Relaxed structures: Fm-3m NaCl(100) on Fm-3m ThO2(111)

5 cells of NaCl(100) on 6 of ThO2(111), with [011] along [10-1]; the film is strained by +4.6% and +0.7% in the plane and −0.9% along its normal. The learned potential PET-MAD placed the film on the substrate, for up to three pairs of terminations. DFT then relaxed up to 6 Å on each side of the interface, with the rest of the substrate held and the rest of the film rigid, and the same atoms of each slab alone.

The interface (35 Cl, 35 Na, 72 O and 36 Th atoms), relaxed in r2SCAN+rVV10:
178
Lattice="3.9524 0 0 0 20.5375 0 0 0 50.4" pbc="T T F"
O 3.948 0.001 6.893
O 1.972 3.424 6.893
O 3.948 6.847 6.893
O 1.972 10.27 6.893
O 3.948 13.693 6.893
O 1.972 17.116 6.893
Th 1.973 1.14 7.628
Th 3.95 4.563 7.628
Th 1.973 7.986 7.628
Th 3.95 11.409 7.628
Th 1.973 14.832 7.628
Th 3.95 18.255 7.628
O 3.951 2.284 8.469
O 1.975 5.707 8.469
O 3.951 9.13 8.469
O 1.975 12.553 8.469
O 3.951 15.976 8.469
O 1.975 19.399 8.469
O 1.976 1.141 9.979
O 0 4.563 9.979
O 1.976 7.986 9.979
O 0 11.409 9.979
O 1.976 14.832 9.979
O 0 18.255 9.979
Th 3.95 2.282 10.797
Th 1.974 5.705 10.797
Th 3.95 9.128 10.797
Th 1.974 12.55 10.797
Th 3.95 15.973 10.797
Th 1.974 19.396 10.797
O 0 0 11.614
O 1.976 3.423 11.614
O 0 6.846 11.614
O 1.976 10.269 11.614
O 0 13.692 11.614
O 1.976 17.115 11.614
O 0 2.282 13.227
O 1.976 5.705 13.227
O 0 9.128 13.227
O 1.976 12.551 13.227
O 0 15.974 13.227
O 1.976 19.396 13.227
Th 0 0 14.034
Th 1.976 3.423 14.034
Th 0 6.846 14.034
Th 1.976 10.269 14.034
Th 0 13.692 14.034
Th 1.976 17.115 14.034
O 1.976 1.141 14.841
O 0 4.564 14.841
O 1.976 7.987 14.841
O 0 11.41 14.841
O 1.976 14.833 14.841
O 0 18.256 14.841
O 0 0 16.455
O 1.976 3.423 16.455
O 0 6.846 16.455
O 1.976 10.269 16.455
O 0 13.692 16.455
O 1.976 17.115 16.455
Th 1.976 1.141 17.261
Th 0 4.564 17.261
Th 1.976 7.987 17.261
Th 0 11.41 17.261
Th 1.976 14.833 17.261
Th 0 18.256 17.261
O 0 2.282 18.068
O 1.976 5.705 18.068
O 0 9.128 18.068
O 1.976 12.551 18.068
O 0 15.974 18.068
O 1.976 19.396 18.068
O 1.973 1.145 19.714
O 3.949 4.544 19.704
O 1.974 7.971 19.687
O 0.008 11.403 19.661
O 1.98 14.856 19.663
O 3.951 18.27 19.695
Th 3.949 2.286 20.524
Th 1.968 5.71 20.517
Th 0.007 9.118 20.49
Th 1.986 12.544 20.45
Th 0.002 15.976 20.468
Th 1.972 19.402 20.514
O 0.011 13.704 21.247
O 3.937 6.826 21.32
O 1.992 10.272 21.28
O 1.978 17.117 21.326
O 1.976 3.427 21.37
O 3.944 20.534 21.361
O 0.042 9.091 22.838
O 1.989 12.593 22.778
O 0.01 15.946 22.847
O 0.015 2.281 22.927
O 1.938 5.754 22.921
O 1.95 19.378 22.913
Th 0.03 13.663 23.599
Th 1.939 3.431 23.735
Th 0.007 6.896 23.729
Th 1.985 10.32 23.658
Th 1.95 17.053 23.68
Th 0.018 20.498 23.744
O 3.945 11.435 24.212
O 2.065 1.125 24.526
O 3.831 4.618 24.487
O 2.076 8.111 24.524
O 2.05 14.747 24.466
O 3.855 18.171 24.463
Cl 1.764 11.373 26.741
Na 2.691 1.225 26.932
Na 2.553 8.819 26.884
Na 2.456 14.05 26.862
Cl 0.898 3.138 26.987
Na 2.848 5.001 26.963
Cl 0.585 6.991 26.978
Cl 0.613 15.951 27.003
Na 2.817 17.97 27.028
Cl 0.737 19.89 26.971
Na 0.824 11.434 29.453
Cl 2.783 9.304 29.646
Cl 2.773 13.588 29.615
Cl 2.761 1.21 29.729
Na 0.786 3.215 29.744
Cl 2.741 5.231 29.729
Na 0.767 7.266 29.741
Na 0.756 15.655 29.729
Cl 2.719 17.728 29.742
Na 0.764 19.752 29.749
Na 2.757 1.197 32.464
Cl 0.78 3.25 32.464
Na 2.757 5.304 32.464
Cl 0.78 7.358 32.464
Na 2.757 9.412 32.464
Cl 0.78 11.465 32.464
Na 2.757 13.519 32.464
Cl 0.78 15.573 32.464
Na 2.757 17.627 32.464
Cl 0.78 19.68 32.464
Cl 2.757 1.197 35.215
Na 0.78 3.25 35.215
Cl 2.757 5.304 35.215
Na 0.78 7.358 35.215
Cl 2.757 9.412 35.215
Na 0.78 11.465 35.215
Cl 2.757 13.519 35.215
Na 0.78 15.573 35.215
Cl 2.757 17.627 35.215
Na 0.78 19.68 35.215
Na 2.757 1.197 37.966
Cl 0.78 3.25 37.966
Na 2.757 5.304 37.966
Cl 0.78 7.358 37.966
Na 2.757 9.412 37.966
Cl 0.78 11.465 37.966
Na 2.757 13.519 37.966
Cl 0.78 15.573 37.966
Na 2.757 17.627 37.966
Cl 0.78 19.68 37.966
Cl 2.757 1.194 40.708
Na 0.793 3.255 40.738
Cl 2.757 5.302 40.708
Na 0.793 7.362 40.738
Cl 2.757 9.409 40.708
Na 0.793 11.47 40.738
Cl 2.757 13.517 40.708
Na 0.793 15.577 40.738
Cl 2.757 17.624 40.708
Na 0.793 19.685 40.738
Na 2.761 1.194 43.42
Na 2.761 5.302 43.42
Na 2.761 9.409 43.42
Na 2.761 13.517 43.42
Na 2.761 17.624 43.42
Cl 0.783 3.246 43.521
Cl 0.783 7.353 43.521
Cl 0.783 11.461 43.521
Cl 0.783 15.568 43.521
Cl 0.783 19.676 43.521

The strained slab of Fm-3m NaCl(100) alone (35 Cl and 35 Na atoms), relaxed in r2SCAN+rVV10:
70
Lattice="3.9524 0 0 0 20.5375 0 0 0 30.24" pbc="T T F"
Cl 0.797 3.241 6.815
Cl 0.807 7.348 6.817
Cl 0.78 11.453 6.822
Cl 0.791 15.559 6.816
Cl 0.796 19.668 6.815
Na 2.768 1.185 6.918
Na 2.781 5.293 6.917
Na 2.768 9.394 6.921
Na 2.746 13.508 6.918
Na 2.776 17.613 6.914
Cl 2.771 1.19 9.623
Na 0.795 3.245 9.59
Cl 2.77 5.299 9.624
Na 0.795 7.357 9.592
Cl 2.765 9.403 9.627
Na 0.79 11.458 9.594
Cl 2.76 13.511 9.626
Na 0.792 15.556 9.59
Cl 2.767 17.615 9.624
Na 0.792 19.666 9.589
Na 2.768 1.193 12.368
Cl 0.792 3.246 12.368
Na 2.768 5.3 12.368
Cl 0.792 7.354 12.368
Na 2.768 9.408 12.368
Cl 0.792 11.461 12.368
Na 2.768 13.515 12.368
Cl 0.792 15.569 12.368
Na 2.768 17.623 12.368
Cl 0.792 19.676 12.368
Cl 2.768 1.193 15.119
Na 0.792 3.246 15.119
Cl 2.768 5.3 15.119
Na 0.792 7.354 15.119
Cl 2.768 9.408 15.119
Na 0.792 11.461 15.119
Cl 2.768 13.515 15.119
Na 0.792 15.569 15.119
Cl 2.768 17.623 15.119
Na 0.792 19.676 15.119
Na 2.768 1.193 17.87
Cl 0.792 3.246 17.87
Na 2.768 5.3 17.87
Cl 0.792 7.354 17.87
Na 2.768 9.408 17.87
Cl 0.792 11.461 17.87
Na 2.768 13.515 17.87
Cl 0.792 15.569 17.87
Na 2.768 17.623 17.87
Cl 0.792 19.676 17.87
Cl 2.769 1.19 20.611
Na 0.804 3.251 20.642
Cl 2.769 5.298 20.611
Na 0.804 7.358 20.642
Cl 2.769 9.405 20.611
Na 0.804 11.466 20.642
Cl 2.769 13.513 20.611
Na 0.804 15.573 20.642
Cl 2.769 17.62 20.611
Na 0.804 19.681 20.642
Na 2.772 1.19 23.324
Na 2.772 5.298 23.324
Na 2.772 9.405 23.324
Na 2.772 13.513 23.324
Na 2.772 17.62 23.324
Cl 0.795 3.242 23.425
Cl 0.795 7.349 23.425
Cl 0.795 11.457 23.425
Cl 0.795 15.564 23.425
Cl 0.795 19.672 23.425
